Relaxed surfaces of NiRuP (P-62m)

Miller indices refer to the conventional cell with roughly a = 5.9 Å, c = 3.6 Å. A slab's termination, or an adsorbate's site, needn't be the most stable one. Unless it was free, the lattice is the bulk crystal's, which may come from another functional.

A (11-21) slab (24 Ni, 24 P and 24 Ru atoms), relaxed in RPBE with the first 40 atoms held:
72
Lattice="9.431 0 0 0 10.0994 0 0 0 22.44" pbc="T T F"
P 1.451 0 6.067
Ni 8.641 0 6.073
Ni 3.925 5.05 6.073
P 6.166 5.05 6.067
Ru 5.834 0 6.544
Ni 3.339 1.272 6.478
Ni 8.054 3.778 6.478
Ru 1.118 5.05 6.544
Ni 8.054 6.322 6.478
Ni 3.339 8.827 6.478
P 7.536 1.703 6.897
P 2.821 3.347 6.897
P 2.821 6.753 6.897
P 7.536 8.396 6.897
Ru 0.673 2.044 7.052
Ru 5.388 3.006 7.052
Ru 5.388 7.094 7.052
Ru 0.673 8.055 7.052
Ni 1.992 0 8.276
P 4.369 0 8.251
Ni 6.708 5.05 8.276
P 9.085 5.05 8.251
Ru 8.736 0 8.695
Ru 4.02 5.05 8.695
Ni 6.286 1.29 8.812
Ni 1.571 3.76 8.812
Ni 1.571 6.339 8.812
Ni 6.286 8.81 8.812
Ru 3.643 2.036 9.175
Ru 8.358 3.014 9.175
Ru 8.358 7.086 9.175
Ru 3.643 8.064 9.175
P 1.11 1.683 9.397
P 5.826 3.366 9.397
P 5.826 6.733 9.397
P 1.11 8.416 9.397
P 7.282 0 10.543
P 2.567 5.05 10.543
Ni 4.905 0 10.568
Ni 0.19 5.05 10.568
Ru 2.229 0 10.991
Ru 6.945 5.05 10.991
Ni 9.207 1.262 11.094
Ni 4.491 3.788 11.094
Ni 4.491 6.312 11.094
Ni 9.207 8.837 11.094
Ru 6.607 2.034 11.46
Ru 1.892 3.016 11.46
Ru 1.892 7.084 11.46
Ru 6.607 8.065 11.46
P 3.955 1.668 11.688
P 8.67 3.382 11.688
P 8.67 6.718 11.688
P 3.955 8.431 11.688
P 0.728 0 12.956
P 5.444 5.05 12.956
Ru 5.18 0 13.102
Ni 7.849 0 13.072
Ru 0.464 5.05 13.102
Ni 3.134 5.05 13.072
Ni 2.609 1.231 13.42
Ni 7.324 3.818 13.42
Ni 7.324 6.281 13.42
Ni 2.609 8.868 13.42
Ru 0.022 2.214 13.522
Ru 4.738 2.836 13.522
Ru 4.738 7.263 13.522
Ru 0.022 7.886 13.522
P 6.787 1.757 13.953
P 2.072 3.292 13.953
P 2.072 6.807 13.953
P 6.787 8.342 13.953

A (11-21) slab (24 Ni, 24 P and 24 Ru atoms), relaxed in RPBE with the first 40 atoms held:
72
Lattice="9.431 0 0 0 10.0994 0 0 0 22.44" pbc="T T F"
P 6.811 1.758 5.984
P 2.095 3.292 5.984
P 2.095 6.807 5.984
P 6.811 8.342 5.984
Ru 0.046 2.196 6.39
Ru 4.761 2.854 6.39
Ru 4.761 7.245 6.39
Ru 0.046 7.904 6.39
Ni 2.643 1.239 6.551
Ni 7.359 3.811 6.551
Ni 7.359 6.289 6.551
Ni 2.643 8.86 6.551
Ru 5.207 0 6.831
Ru 0.492 5.05 6.831
Ni 7.864 0 6.888
Ni 3.148 5.05 6.888
P 0.753 0 6.984
P 5.469 5.05 6.984
P 4.023 1.683 8.251
P 8.739 3.366 8.251
P 8.739 6.733 8.251
P 4.023 8.416 8.251
Ru 6.556 2.036 8.473
Ru 1.84 3.014 8.473
Ru 1.84 7.086 8.473
Ru 6.556 8.064 8.473
Ni 9.199 1.29 8.837
Ni 4.484 3.76 8.837
Ni 4.484 6.339 8.837
Ni 9.199 8.81 8.837
Ru 2.218 0 8.953
Ru 6.933 5.05 8.953
Ni 4.905 0 9.373
P 7.282 0 9.397
Ni 0.19 5.05 9.373
P 2.567 5.05 9.397
P 1.11 1.683 10.543
P 5.826 3.366 10.543
P 5.826 6.733 10.543
P 1.11 8.416 10.543
Ru 3.62 2.014 10.674
Ru 8.336 3.036 10.674
Ru 8.336 7.064 10.674
Ru 3.62 8.086 10.674
Ni 6.351 1.287 11.14
Ni 1.635 3.763 11.14
Ni 1.635 6.336 11.14
Ni 6.351 8.813 11.14
Ru 8.789 0 11.185
Ru 4.074 5.05 11.185
Ni 2.004 0 11.624
Ni 6.72 5.05 11.624
P 4.325 0 11.683
P 9.041 5.05 11.683
Ru 0.632 2.045 12.86
Ru 5.348 3.004 12.86
Ru 5.348 7.095 12.86
Ru 0.632 8.054 12.86
P 7.495 1.703 13.073
P 2.78 3.347 13.073
P 2.78 6.753 13.073
P 7.495 8.396 13.073
Ru 5.796 0 13.384
Ni 3.305 1.275 13.44
Ni 8.021 3.775 13.44
Ru 1.08 5.05 13.384
Ni 8.021 6.324 13.44
Ni 3.305 8.825 13.44
P 1.419 0 13.837
Ni 8.615 0 13.832
Ni 3.899 5.05 13.832
P 6.135 5.05 13.837

A (11-21) slab with N added as an adsorbate (1 N, 24 Ni, 24 P and 24 Ru atoms), relaxed in RPBE with the first 40 atoms held:
73
Lattice="9.431 0 0 0 10.0994 0 0 0 22.44" pbc="T T F"
P 6.811 1.758 5.984
P 2.095 3.292 5.984
P 2.095 6.807 5.984
P 6.811 8.342 5.984
Ru 0.046 2.196 6.39
Ru 4.761 2.854 6.39
Ru 4.761 7.245 6.39
Ru 0.046 7.904 6.39
Ni 2.643 1.239 6.551
Ni 7.359 3.811 6.551
Ni 7.359 6.289 6.551
Ni 2.643 8.86 6.551
Ru 5.207 0 6.831
Ru 0.492 5.05 6.831
Ni 7.864 0 6.888
Ni 3.148 5.05 6.888
P 0.753 0 6.984
P 5.469 5.05 6.984
P 4.023 1.683 8.251
P 8.739 3.366 8.251
P 8.739 6.733 8.251
P 4.023 8.416 8.251
Ru 6.556 2.036 8.473
Ru 1.84 3.014 8.473
Ru 1.84 7.086 8.473
Ru 6.556 8.064 8.473
Ni 9.199 1.29 8.837
Ni 4.484 3.76 8.837
Ni 4.484 6.339 8.837
Ni 9.199 8.81 8.837
Ru 2.218 0 8.953
Ru 6.933 5.05 8.953
Ni 4.905 0 9.373
P 7.282 0 9.397
Ni 0.19 5.05 9.373
P 2.567 5.05 9.397
P 1.11 1.683 10.543
P 5.826 3.366 10.543
P 5.826 6.733 10.543
P 1.11 8.416 10.543
Ru 3.628 2.023 10.691
Ru 8.328 3.04 10.669
Ru 8.328 7.06 10.669
Ru 3.629 8.076 10.691
Ni 1.627 3.763 11.131
Ni 1.627 6.336 11.131
Ru 8.788 0 11.172
Ni 6.356 1.293 11.154
Ru 4.066 5.05 11.192
Ni 6.356 8.806 11.154
Ni 1.999 0 11.624
P 9.07 5.05 11.591
P 4.33 0 11.693
Ni 6.755 5.05 11.665
Ru 0.578 2.023 12.849
Ru 0.579 8.076 12.849
Ru 5.363 3.001 12.879
Ru 5.363 7.098 12.879
P 2.763 3.313 13.016
P 2.763 6.786 13.016
P 7.496 1.723 13.104
P 7.496 8.376 13.104
Ru 5.784 0 13.401
Ni 3.292 1.265 13.449
Ni 3.292 8.834 13.449
Ru 0.985 5.049 13.462
P 1.387 0 13.829
Ni 7.923 3.827 13.756
Ni 3.769 5.05 13.834
P 5.963 5.05 13.836
Ni 7.924 6.272 13.753
Ni 8.581 0 13.856
N 9.064 5.049 14.643

A (11-21) slab with N added as an adsorbate (1 N, 24 Ni, 24 P and 24 Ru atoms), relaxed in RPBE with the first 40 atoms held:
73
Lattice="9.431 0 0 0 10.0994 0 0 0 22.44" pbc="T T F"
P 1.451 0 6.067
Ni 8.641 0 6.073
Ni 3.925 5.05 6.073
P 6.166 5.05 6.067
Ru 5.834 0 6.544
Ni 3.339 1.272 6.478
Ni 8.054 3.778 6.478
Ru 1.118 5.05 6.544
Ni 8.054 6.322 6.478
Ni 3.339 8.827 6.478
P 7.536 1.703 6.897
P 2.821 3.347 6.897
P 2.821 6.753 6.897
P 7.536 8.396 6.897
Ru 0.673 2.044 7.052
Ru 5.388 3.006 7.052
Ru 5.388 7.094 7.052
Ru 0.673 8.055 7.052
Ni 1.992 0 8.276
P 4.369 0 8.251
Ni 6.708 5.05 8.276
P 9.085 5.05 8.251
Ru 8.736 0 8.695
Ru 4.02 5.05 8.695
Ni 6.286 1.29 8.812
Ni 1.571 3.76 8.812
Ni 1.571 6.339 8.812
Ni 6.286 8.81 8.812
Ru 3.643 2.036 9.175
Ru 8.358 3.014 9.175
Ru 8.358 7.086 9.175
Ru 3.643 8.064 9.175
P 1.11 1.683 9.397
P 5.826 3.366 9.397
P 5.826 6.733 9.397
P 1.11 8.416 9.397
P 7.282 0 10.543
P 2.567 5.05 10.543
Ni 4.905 0 10.568
Ni 0.19 5.05 10.568
Ru 2.232 0 10.973
Ru 6.959 5.048 11.04
Ni 9.194 1.246 11.068
Ni 4.493 3.79 11.084
Ni 4.494 6.311 11.085
Ni 9.193 8.855 11.065
Ru 1.902 2.972 11.407
Ru 1.9 7.127 11.406
Ru 6.609 2.042 11.486
Ru 6.612 8.058 11.486
P 3.951 1.669 11.682
P 8.674 3.361 11.663
P 8.674 6.738 11.663
P 3.95 8.431 11.682
P 0.724 0.003 12.915
P 5.366 5.051 12.935
Ni 7.828 0.004 13.044
Ni 3.027 5.052 13.022
Ru 5.164 0.002 13.103
Ni 2.596 1.226 13.404
Ru 0.245 5.057 13.352
Ni 2.595 8.87 13.404
Ru 0.002 2.178 13.486
Ru 4.708 2.854 13.509
Ru 4.714 7.249 13.509
Ru 9.425 7.93 13.485
Ni 7.305 3.828 13.553
Ni 7.307 6.269 13.552
P 2.033 3.281 13.932
P 2.024 6.818 13.934
P 6.733 1.724 13.97
P 6.741 8.377 13.969
N 8.288 5.048 14.552

A (11-21) slab with O added as an adsorbate (24 Ni, 1 O, 24 P and 24 Ru atoms), relaxed in RPBE with the first 40 atoms held:
73
Lattice="9.431 0 0 0 10.0994 0 0 0 22.44" pbc="T T F"
P 6.811 1.758 5.984
P 2.095 3.292 5.984
P 2.095 6.807 5.984
P 6.811 8.342 5.984
Ru 0.046 2.196 6.39
Ru 4.761 2.854 6.39
Ru 4.761 7.245 6.39
Ru 0.046 7.904 6.39
Ni 2.643 1.239 6.551
Ni 7.359 3.811 6.551
Ni 7.359 6.289 6.551
Ni 2.643 8.86 6.551
Ru 5.207 0 6.831
Ru 0.492 5.05 6.831
Ni 7.864 0 6.888
Ni 3.148 5.05 6.888
P 0.753 0 6.984
P 5.469 5.05 6.984
P 4.023 1.683 8.251
P 8.739 3.366 8.251
P 8.739 6.733 8.251
P 4.023 8.416 8.251
Ru 6.556 2.036 8.473
Ru 1.84 3.014 8.473
Ru 1.84 7.086 8.473
Ru 6.556 8.064 8.473
Ni 9.199 1.29 8.837
Ni 4.484 3.76 8.837
Ni 4.484 6.339 8.837
Ni 9.199 8.81 8.837
Ru 2.218 0 8.953
Ru 6.933 5.05 8.953
Ni 4.905 0 9.373
P 7.282 0 9.397
Ni 0.19 5.05 9.373
P 2.567 5.05 9.397
P 1.11 1.683 10.543
P 5.826 3.366 10.543
P 5.826 6.733 10.543
P 1.11 8.416 10.543
Ru 3.612 2.012 10.685
Ru 8.345 3.027 10.691
Ru 8.345 7.072 10.691
Ru 3.612 8.087 10.685
Ni 6.348 1.287 11.127
Ni 1.631 3.76 11.145
Ni 1.631 6.339 11.145
Ni 6.348 8.813 11.127
Ru 8.786 0 11.189
Ru 4.07 5.05 11.175
P 4.358 0 11.607
Ni 6.716 5.05 11.622
Ni 2.035 0 11.66
P 9.041 5.05 11.692
Ru 0.64 2.045 12.873
Ru 5.318 3.02 12.854
Ru 5.318 7.079 12.854
Ru 0.64 8.054 12.873
P 7.464 1.725 13.022
P 7.464 8.374 13.022
P 2.773 3.329 13.088
P 2.773 6.77 13.088
Ru 5.721 0 13.432
Ni 8.005 3.778 13.446
Ru 1.069 5.05 13.396
Ni 8.005 6.322 13.446
Ni 3.234 1.247 13.679
Ni 3.234 8.853 13.679
P 1.266 0 13.832
Ni 8.5 0 13.826
Ni 3.869 5.05 13.84
P 6.109 5.05 13.831
O 4.306 0 14.742

A (11-21) slab with O added as an adsorbate (24 Ni, 1 O, 24 P and 24 Ru atoms), relaxed in RPBE with the first 40 atoms held:
73
Lattice="9.431 0 0 0 10.0994 0 0 0 22.44" pbc="T T F"
P 6.811 1.758 5.984
P 2.095 3.292 5.984
P 2.095 6.807 5.984
P 6.811 8.342 5.984
Ru 0.046 2.196 6.39
Ru 4.761 2.854 6.39
Ru 4.761 7.245 6.39
Ru 0.046 7.904 6.39
Ni 2.643 1.239 6.551
Ni 7.359 3.811 6.551
Ni 7.359 6.289 6.551
Ni 2.643 8.86 6.551
Ru 5.207 0 6.831
Ru 0.492 5.05 6.831
Ni 7.864 0 6.888
Ni 3.148 5.05 6.888
P 0.753 0 6.984
P 5.469 5.05 6.984
P 4.023 1.683 8.251
P 8.739 3.366 8.251
P 8.739 6.733 8.251
P 4.023 8.416 8.251
Ru 6.556 2.036 8.473
Ru 1.84 3.014 8.473
Ru 1.84 7.086 8.473
Ru 6.556 8.064 8.473
Ni 9.199 1.29 8.837
Ni 4.484 3.76 8.837
Ni 4.484 6.339 8.837
Ni 9.199 8.81 8.837
Ru 2.218 0 8.953
Ru 6.933 5.05 8.953
Ni 4.905 0 9.373
P 7.282 0 9.397
Ni 0.19 5.05 9.373
P 2.567 5.05 9.397
P 1.11 1.683 10.543
P 5.826 3.366 10.543
P 5.826 6.733 10.543
P 1.11 8.416 10.543
Ru 3.601 2.027 10.653
Ru 8.321 3.046 10.658
Ru 8.346 7.075 10.699
Ru 3.626 8.097 10.68
Ni 6.364 1.272 11.133
Ni 1.62 3.761 11.13
Ni 1.641 6.33 11.145
Ru 4.073 5.033 11.193
Ni 6.31 8.802 11.175
Ru 8.782 10.049 11.195
P 4.325 0.039 11.624
Ni 6.699 5.06 11.637
Ni 2.018 10.09 11.643
P 9.027 5.04 11.684
Ru 5.325 2.966 12.849
Ru 0.612 2.036 12.858
Ru 5.269 7.043 12.933
Ru 0.696 8.067 12.87
P 7.686 8.391 12.9
P 7.471 1.662 13.083
P 2.749 3.33 13.055
P 2.705 6.682 13.11
Ru 5.703 0.054 13.414
Ni 3.278 1.272 13.428
Ni 7.993 3.74 13.435
Ru 1.04 4.986 13.404
Ni 7.995 6.307 13.425
Ni 3.286 8.774 13.585
Ni 3.871 4.996 13.843
P 1.41 0.021 13.868
P 6.112 5.008 13.85
Ni 8.614 10.091 13.876
O 5.012 8.536 14.37
